Relaxed structures from a DFT study of interstitial Cl at the Cd core of the 30° Shockley partial in CdTe (F-43m)

They can include metastable forms and reference structures, such as a clean host or a free molecule. Learned potentials proposed many of the starting structures, and made any amorphous part.

The defect in the perfect supercell (Cd288ClTe288, charge -1), relaxed in r2SCAN:
577
Lattice="24.0947 -22.7167 0 24.0947 22.7167 0 0 0 18.5481" pbc="T T T"
Te 24.1 -19.873 0.002
Cd 26.776 -18.927 0.002
Te 18.741 -16.087 0.001
Te 26.773 -16.089 0.003
Cd 21.418 -15.145 0.001
Cd 29.451 -15.139 0.004
Te 13.386 -12.301 0
Te 21.418 -12.304 0.002
Te 29.447 -12.303 0.004
Cd 16.063 -11.359 0.001
Cd 24.096 -11.358 0.002
Cd 32.131 -11.35 0
Te 16.062 -8.52 0.001
Te 24.091 -8.519 0.001
Te 32.084 -8.514 0.021
Cd 10.711 -7.57 0.001
Cd 18.74 -7.575 0
Cd 26.772 -7.572 -0.002
Te 10.713 -4.732 0.001
Te 18.74 -4.736 0.001
Te 26.75 -4.732 0.01
Te 42.879 -4.734 0.027
Cd 5.36 -3.781 0.001
Cd 13.389 -3.787 0.001
Cd 21.417 -3.787 0.002
Cd 29.426 -3.783 0.019
Te 5.361 -0.943 0.003
Te 13.389 -0.949 0.002
Te 21.419 -0.949 0.003
Te 29.443 -0.94 0.009
Te 37.465 -0.901 0.022
Te 45.521 -0.942 0.003
Cd 0.004 0.003 0.004
Cd 8.037 0.002 0.002
Cd 16.067 -0.003 0.002
Cd 24.096 0.002 0.002
Cd 32.118 0.027 0.02
Cd 40.154 -0.001 -0.001
Te 8.035 2.839 0.003
Te 16.067 2.833 0.002
Te 24.095 2.841 0.003
Te 40.157 2.847 0.004
Te 32.119 2.866 0.011
Cd 10.713 3.787 0.004
Cd 18.745 3.775 0.009
Cd 26.772 3.79 0.002
Cd 42.833 3.787 0.003
Te 10.713 6.621 0.004
Te 18.75 6.609 0.016
Te 26.77 6.63 0.002
Te 34.802 6.634 0.001
Cd 13.401 7.549 0.014
Cd 21.42 7.576 0.006
Cd 29.446 7.579 0.002
Cd 37.48 7.574 0.001
Te 13.406 10.377 0.026
Te 21.422 10.412 0.007
Te 29.448 10.419 0.001
Cd 16.065 11.385 0.003
Cd 24.094 11.36 0.005
Cd 32.124 11.364 -0.001
Te 24.115 14.199 0.015
Te 32.129 14.203 0.001
Cd 18.718 15.138 0.003
Cd 26.784 15.151 0.006
Te 26.781 17.99 0.001
Cd 21.447 18.931 0.013
Cd 34.767 -7.582 0.055
Cd 37.483 -3.741 0.056
Cd 22.754 -18.933 2.32
Te 22.756 -16.092 2.32
Te 30.794 -16.086 2.321
Cd 17.401 -15.145 2.32
Cd 25.433 -15.144 2.321
Te 17.401 -12.304 2.32
Te 25.431 -12.306 2.322
Te 33.469 -12.298 2.322
Cd 12.047 -11.356 2.318
Cd 20.078 -11.361 2.32
Cd 28.111 -11.357 2.322
Te 12.049 -8.517 2.319
Te 20.074 -8.522 2.319
Te 28.087 -8.518 2.329
Te 36.149 -8.516 2.348
Cd 14.726 -7.573 2.32
Cd 22.752 -7.574 2.317
Cd 30.762 -7.564 2.335
Cd 38.835 -7.579 2.305
Te 6.701 -4.729 2.319
Te 14.725 -4.735 2.32
Te 22.747 -4.735 2.323
Te 30.781 -4.724 2.327
Te 38.823 -4.734 2.349
Cd 9.377 -3.783 2.32
Cd 17.403 -3.79 2.318
Cd 25.422 -3.784 2.328
Cd 33.471 -3.787 2.304
Cd 41.497 -3.791 2.32
Te 17.405 -0.953 2.319
Te 1.346 -0.942 2.322
Te 9.376 -0.945 2.321
Te 25.427 -0.944 2.323
Te 33.455 -0.939 2.328
Te 41.494 -0.947 2.321
Cd 4.021 0.005 2.321
Cd 12.053 0.001 2.321
Cd 20.082 -0.005 2.323
Cd 28.105 0.006 2.322
Cd 36.126 0.028 2.336
Cd 44.169 -0.006 2.319
Te 4.022 2.844 2.321
Te 12.053 2.837 2.323
Te 20.084 2.832 2.326
Te 28.105 2.847 2.323
Te 44.173 2.838 2.32
Te 36.133 2.867 2.329
Cd 6.699 3.794 2.32
Cd 14.733 3.775 2.325
Cd 22.758 3.788 2.322
Cd 30.78 3.801 2.329
Cd 38.818 3.788 2.321
Te 14.736 6.609 2.333
Te 22.759 6.625 2.324
Te 30.783 6.64 2.323
Te 38.818 6.631 2.32
Cd 9.379 7.583 2.32
Cd 17.406 7.579 2.324
Cd 25.434 7.575 2.323
Cd 33.461 7.581 2.316
Te 17.405 10.414 2.321
Te 25.437 10.414 2.323
Te 33.464 10.421 2.317
Cd 12.058 11.365 2.32
Cd 20.079 11.362 2.325
Cd 28.11 11.364 2.32
Te 20.081 14.199 2.321
Te 28.12 14.203 2.324
Cd 22.753 15.144 2.322
Cd 30.794 15.149 2.321
Te 22.779 17.985 2.332
Cd 25.449 18.935 2.324
Te 24.097 -19.876 4.638
Cd 26.774 -18.927 4.638
Te 18.738 -16.094 4.637
Te 26.776 -16.088 4.638
Cd 21.415 -15.149 4.638
Cd 29.455 -15.137 4.639
Te 13.385 -12.301 4.637
Te 21.415 -12.308 4.638
Te 29.453 -12.299 4.64
Cd 16.062 -11.359 4.638
Cd 24.093 -11.361 4.639
Cd 32.134 -11.346 4.641
Te 16.062 -8.52 4.638
Te 24.077 -8.521 4.64
Te 32.119 -8.508 4.642
Cd 10.714 -7.569 4.638
Cd 18.74 -7.576 4.639
Cd 26.75 -7.567 4.641
Cd 34.803 -7.559 4.643
Te 10.713 -4.731 4.638
Te 18.735 -4.737 4.639
Te 26.766 -4.728 4.641
Te 34.788 -4.719 4.642
Te 42.842 -4.733 4.642
Cd 5.368 -3.781 4.638
Cd 13.39 -3.786 4.639
Cd 21.411 -3.791 4.64
Cd 29.448 -3.778 4.642
Cd 37.47 -3.786 4.643
Te 21.418 -0.952 4.64
Te 5.362 -0.942 4.638
Te 13.391 -0.949 4.639
Te 29.438 -0.937 4.642
Te 37.469 -0.939 4.642
Te 45.513 -0.946 4.639
Cd -0.001 0 4.639
Cd 8.038 0.007 4.638
Cd 16.071 -0.01 4.64
Cd 24.093 0.002 4.641
Cd 32.119 0.003 4.643
Cd 40.15 -0.008 4.641
Te 8.038 2.844 4.638
Te 16.074 2.826 4.641
Te 24.094 2.841 4.642
Te 32.118 2.848 4.642
Te 40.154 2.838 4.64
Cd 10.716 3.794 4.639
Cd 18.746 3.789 4.641
Cd 26.769 3.791 4.642
Cd 34.789 3.809 4.642
Cd 42.831 3.78 4.638
Te 10.714 6.63 4.64
Te 18.745 6.625 4.642
Te 26.772 6.63 4.641
Te 34.796 6.647 4.64
Cd 13.393 7.578 4.641
Cd 21.42 7.575 4.642
Cd 29.446 7.584 4.64
Cd 37.479 7.575 4.638
Te 13.392 10.411 4.642
Te 21.422 10.412 4.642
Te 29.45 10.422 4.639
Cd 16.07 11.364 4.642
Cd 24.096 11.361 4.641
Cd 32.127 11.363 4.638
Te 16.066 14.2 4.642
Te 24.099 14.199 4.64
Te 32.133 14.203 4.638
Cd 18.741 15.142 4.642
Cd 26.772 15.147 4.639
Te 26.79 17.986 4.639
Cd 21.418 18.929 4.64
Te 36.149 -8.517 6.937
Cd 30.762 -7.565 6.949
Te 38.822 -4.736 6.937
Cd 36.127 0.026 6.949
Te 14.736 6.609 6.95
Te 22.778 17.984 6.949
Cd 22.754 -18.933 6.956
Te 22.756 -16.092 6.955
Te 30.793 -16.086 6.958
Cd 17.4 -15.146 6.955
Cd 25.434 -15.145 6.956
Te 17.4 -12.305 6.956
Te 25.431 -12.306 6.957
Te 33.469 -12.298 6.961
Cd 12.048 -11.356 6.956
Cd 20.078 -11.362 6.957
Cd 28.111 -11.357 6.958
Te 12.049 -8.517 6.957
Te 20.074 -8.522 6.959
Te 28.087 -8.518 6.954
Cd 14.726 -7.573 6.958
Cd 22.751 -7.575 6.963
Cd 38.834 -7.58 6.98
Te 6.701 -4.729 6.958
Te 14.726 -4.735 6.958
Te 22.747 -4.736 6.958
Te 30.781 -4.724 6.957
Cd 9.377 -3.783 6.957
Cd 17.403 -3.791 6.96
Cd 25.422 -3.784 6.954
Cd 33.47 -3.787 6.98
Cd 41.496 -3.793 6.964
Te 17.405 -0.953 6.96
Te 1.346 -0.942 6.955
Te 9.376 -0.945 6.956
Te 25.427 -0.944 6.96
Te 33.455 -0.939 6.958
Te 41.493 -0.947 6.96
Cd 4.021 0.005 6.956
Cd 12.053 0.001 6.956
Cd 20.082 -0.005 6.958
Cd 28.105 0.006 6.962
Cd 44.169 -0.006 6.96
Te 4.022 2.844 6.955
Te 12.053 2.837 6.956
Te 20.084 2.832 6.956
Te 28.105 2.847 6.961
Te 44.173 2.838 6.957
Te 36.133 2.865 6.954
Cd 6.699 3.793 6.956
Cd 14.733 3.776 6.955
Cd 22.758 3.787 6.962
Cd 30.78 3.801 6.955
Cd 38.818 3.787 6.958
Te 22.759 6.625 6.96
Te 30.783 6.64 6.958
Te 38.817 6.63 6.956
Cd 9.378 7.582 6.961
Cd 17.406 7.579 6.96
Cd 25.434 7.575 6.96
Cd 33.461 7.581 6.963
Te 17.405 10.414 6.963
Te 25.437 10.413 6.959
Te 33.464 10.421 6.959
Cd 12.057 11.364 6.965
Cd 20.079 11.362 6.959
Cd 28.11 11.363 6.959
Te 20.081 14.199 6.963
Te 28.12 14.202 6.953
Cd 22.753 15.144 6.959
Cd 30.794 15.149 6.955
Cd 25.448 18.934 6.954
Cd 34.767 -7.582 9.231
Cd 37.482 -3.743 9.231
Te 24.099 -19.873 9.274
Cd 26.776 -18.927 9.273
Te 18.741 -16.088 9.273
Te 26.773 -16.089 9.274
Cd 21.418 -15.145 9.273
Cd 29.451 -15.139 9.275
Te 13.385 -12.302 9.275
Te 21.417 -12.305 9.275
Te 29.447 -12.303 9.276
Cd 16.063 -11.36 9.275
Cd 24.096 -11.359 9.276
Cd 32.131 -11.351 9.283
Te 16.062 -8.52 9.276
Te 24.091 -8.52 9.278
Te 32.084 -8.515 9.263
Cd 10.711 -7.57 9.275
Cd 18.739 -7.575 9.278
Cd 26.772 -7.572 9.283
Te 10.713 -4.732 9.276
Te 18.74 -4.737 9.277
Te 26.75 -4.732 9.272
Te 34.803 -4.728 9.288
Te 42.877 -4.734 9.258
Cd 5.36 -3.781 9.276
Cd 13.389 -3.787 9.276
Cd 21.417 -3.787 9.279
Cd 29.425 -3.784 9.264
Te 5.361 -0.943 9.274
Te 13.389 -0.949 9.275
Te 21.419 -0.949 9.278
Te 29.443 -0.94 9.275
Te 37.465 -0.902 9.263
Te 45.521 -0.943 9.276
Cd 0.003 0.003 9.274
Cd 8.037 0.002 9.274
Cd 16.067 -0.003 9.278
Cd 24.096 0.001 9.281
Cd 32.117 0.027 9.265
Cd 40.154 -0.002 9.282
Te 8.035 2.839 9.274
Te 16.067 2.832 9.279
Te 24.095 2.841 9.281
Te 40.157 2.846 9.276
Te 32.118 2.865 9.273
Cd 10.713 3.787 9.274
Cd 18.745 3.775 9.274
Cd 26.771 3.79 9.282
Cd 34.803 3.791 9.284
Cd 42.833 3.787 9.274
Te 10.713 6.621 9.277
Te 18.75 6.609 9.267
Te 26.77 6.63 9.281
Te 34.801 6.634 9.278
Cd 13.4 7.55 9.269
Cd 21.42 7.576 9.278
Cd 29.445 7.579 9.28
Cd 37.48 7.574 9.276
Te 13.405 10.378 9.259
Te 21.422 10.411 9.276
Te 29.448 10.418 9.278
Cd 16.065 11.386 9.281
Cd 24.094 11.36 9.276
Cd 32.124 11.364 9.277
Te 16.045 14.214 9.318
Te 24.115 14.199 9.266
Te 32.129 14.203 9.275
Cd 18.718 15.138 9.281
Cd 26.784 15.151 9.271
Te 26.781 17.99 9.277
Cd 21.446 18.931 9.268
Te 36.07 -8.62 11.478
Te 38.896 -4.625 11.477
Cd 22.766 -18.921 11.594
Te 22.761 -16.082 11.593
Te 30.777 -16.103 11.594
Cd 17.402 -15.144 11.593
Cd 25.439 -15.139 11.594
Te 17.402 -12.303 11.593
Te 25.434 -12.301 11.595
Te 33.439 -12.337 11.599
Cd 12.047 -11.357 11.593
Cd 20.08 -11.36 11.594
Cd 28.114 -11.353 11.597
Te 12.048 -8.517 11.594
Te 20.078 -8.52 11.595
Te 28.111 -8.516 11.598
Cd 14.725 -7.573 11.595
Cd 22.756 -7.573 11.596
Cd 30.801 -7.576 11.619
Te 6.699 -4.729 11.594
Te 14.726 -4.734 11.594
Te 22.753 -4.734 11.596
Te 30.747 -4.732 11.577
Cd 9.374 -3.785 11.594
Cd 17.403 -3.789 11.595
Cd 25.431 -3.786 11.599
Cd 33.41 -3.742 11.574
Cd 41.55 -3.744 11.563
Te 17.405 -0.952 11.595
Te 1.345 -0.942 11.592
Te 9.374 -0.947 11.593
Te 25.434 -0.945 11.597
Te 33.453 -0.901 11.578
Te 41.521 -0.904 11.599
Cd 4.02 0 11.593
Cd 12.051 -0.002 11.594
Cd 20.082 -0.003 11.597
Cd 28.115 0 11.599
Cd 36.152 -0.004 11.618
Cd 44.193 0.022 11.598
Te 4.016 2.838 11.593
Te 12.05 2.834 11.593
Te 20.082 2.835 11.597
Te 28.109 2.842 11.598
Te 36.141 2.846 11.599
Te 44.184 2.861 11.594
Cd 6.693 3.779 11.594
Cd 14.727 3.782 11.598
Cd 22.756 3.789 11.598
Cd 30.786 3.793 11.6
Cd 38.818 3.788 11.597
Te 14.726 6.615 11.6
Te 22.755 6.627 11.599
Te 30.785 6.635 11.597
Te 38.819 6.631 11.594
Cd 17.408 7.548 11.584
Cd 9.361 7.552 11.599
Cd 25.43 7.577 11.599
Cd 33.463 7.578 11.596
Te 17.416 10.376 11.572
Te 25.432 10.416 11.598
Te 33.464 10.418 11.594
Cd 12.031 11.301 11.565
Cd 20.074 11.365 11.595
Cd 28.107 11.364 11.595
Te 20.118 14.2 11.572
Te 28.116 14.203 11.594
Cd 30.79 15.148 11.594
Cd 22.781 15.151 11.582
Te 22.768 17.991 11.599
Cd 25.438 18.935 11.597
Cd 38.769 -7.532 11.689
Te 24.101 -19.873 13.912
Cd 26.776 -18.926 13.911
Te 18.741 -16.087 13.911
Te 26.775 -16.087 13.912
Cd 21.418 -15.143 13.911
Cd 29.453 -15.136 13.913
Te 13.386 -12.302 13.911
Te 21.418 -12.303 13.912
Te 29.453 -12.3 13.914
Cd 16.064 -11.359 13.912
Cd 24.097 -11.357 13.913
Cd 32.132 -11.329 13.915
Te 16.063 -8.519 13.912
Te 24.093 -8.518 13.914
Te 32.168 -8.5 13.916
Cd 10.71 -7.571 13.912
Cd 18.741 -7.574 13.913
Cd 26.773 -7.572 13.915
Cd 34.908 -7.53 13.917
Cl 37.483 -6.623 13.919
Te 10.712 -4.732 13.912
Te 18.74 -4.736 13.913
Te 26.767 -4.731 13.915
Te 42.832 -4.732 13.916
Te 34.661 -4.624 13.916
Cd 37.486 -3.893 13.918
Cd 5.36 -3.783 13.912
Cd 13.389 -3.787 13.913
Cd 21.417 -3.788 13.914
Cd 29.453 -3.788 13.916
Te 37.481 -0.985 13.915
Te 5.36 -0.944 13.912
Te 13.389 -0.949 13.913
Te 21.42 -0.949 13.915
Te 29.451 -0.944 13.916
Te 45.525 -0.944 13.913
Cd 0.006 0.002 13.913
Cd 8.037 0.001 13.912
Cd 16.067 -0.004 13.914
Cd 24.098 0.001 13.915
Cd 32.132 0.004 13.916
Cd 40.136 -0.008 13.916
Te 8.036 2.837 13.912
Te 16.068 2.831 13.914
Te 24.095 2.841 13.916
Te 40.157 2.842 13.914
Te 32.124 2.851 13.916
Cd 10.716 3.785 13.913
Cd 18.744 3.784 13.915
Cd 26.772 3.789 13.916
Cd 34.804 3.792 13.915
Cd 42.832 3.786 13.913
Te 10.715 6.617 13.914
Te 18.741 6.618 13.916
Te 26.77 6.629 13.915
Te 34.802 6.634 13.913
Cd 13.389 7.595 13.915
Cd 21.412 7.579 13.916
Cd 29.445 7.58 13.915
Cd 37.48 7.574 13.912
Te 13.389 10.418 13.916
Te 21.415 10.416 13.916
Te 29.448 10.419 13.913
Cd 16.105 11.299 13.916
Cd 24.088 11.366 13.915
Cd 32.124 11.363 13.912
Te 16.21 14.095 13.917
Te 24.103 14.204 13.914
Te 32.129 14.202 13.912
Cd 18.809 15.13 13.915
Cd 26.776 15.148 13.913
Te 26.782 17.988 13.913
Cd 21.4 18.926 13.914
Cd 38.766 -7.537 16.146
Cd 22.768 -18.919 16.23
Te 22.762 -16.081 16.23
Te 30.776 -16.104 16.233
Cd 17.402 -15.144 16.23
Cd 25.44 -15.138 16.231
Te 17.402 -12.303 16.23
Te 25.435 -12.3 16.232
Te 33.437 -12.339 16.232
Cd 12.047 -11.357 16.229
Cd 20.08 -11.359 16.231
Cd 28.115 -11.352 16.231
Te 12.048 -8.517 16.23
Te 20.078 -8.52 16.231
Te 28.112 -8.515 16.231
Cd 14.725 -7.573 16.231
Cd 22.756 -7.573 16.231
Cd 30.802 -7.575 16.213
Te 6.699 -4.729 16.231
Te 14.726 -4.734 16.231
Te 22.753 -4.734 16.232
Cd 9.374 -3.785 16.231
Cd 17.404 -3.789 16.231
Cd 25.432 -3.785 16.231
Te 17.405 -0.951 16.232
Te 1.345 -0.942 16.233
Te 9.374 -0.947 16.231
Te 25.434 -0.945 16.233
Te 41.523 -0.904 16.232
Cd 4.02 0 16.231
Cd 12.051 -0.002 16.232
Cd 20.082 -0.003 16.232
Cd 28.115 0 16.233
Cd 36.153 -0.004 16.212
Cd 44.195 0.024 16.229
Te 4.015 2.838 16.231
Te 12.05 2.834 16.234
Te 20.082 2.835 16.234
Te 28.11 2.843 16.234
Te 36.142 2.846 16.231
Te 44.185 2.862 16.232
Cd 6.693 3.778 16.23
Cd 14.727 3.782 16.231
Cd 22.756 3.789 16.233
Cd 30.786 3.794 16.232
Cd 38.818 3.789 16.231
Te 14.726 6.615 16.23
Te 22.755 6.628 16.233
Te 30.785 6.635 16.232
Te 38.819 6.631 16.231
Cd 17.408 7.549 16.248
Cd 9.36 7.55 16.23
Cd 25.43 7.577 16.232
Cd 33.463 7.578 16.231
Te 25.432 10.416 16.232
Te 33.464 10.419 16.23
Cd 20.074 11.365 16.237
Cd 28.107 11.364 16.232
Te 28.116 14.203 16.232
Cd 30.79 15.149 16.23
Cd 22.781 15.151 16.246
Te 22.768 17.991 16.229
Cd 25.439 18.935 16.229
Te 30.748 -4.731 16.254
Cd 33.411 -3.742 16.258
Cd 41.551 -3.746 16.269
Te 33.454 -0.901 16.255
Te 17.416 10.377 16.259
Cd 12.03 11.297 16.269
Te 20.118 14.2 16.259
Te 36.068 -8.623 16.356
Te 38.898 -4.629 16.358
Te 34.804 -4.728 18.544
Cd 34.803 3.791 18.546
Te 16.045 14.213 18.516
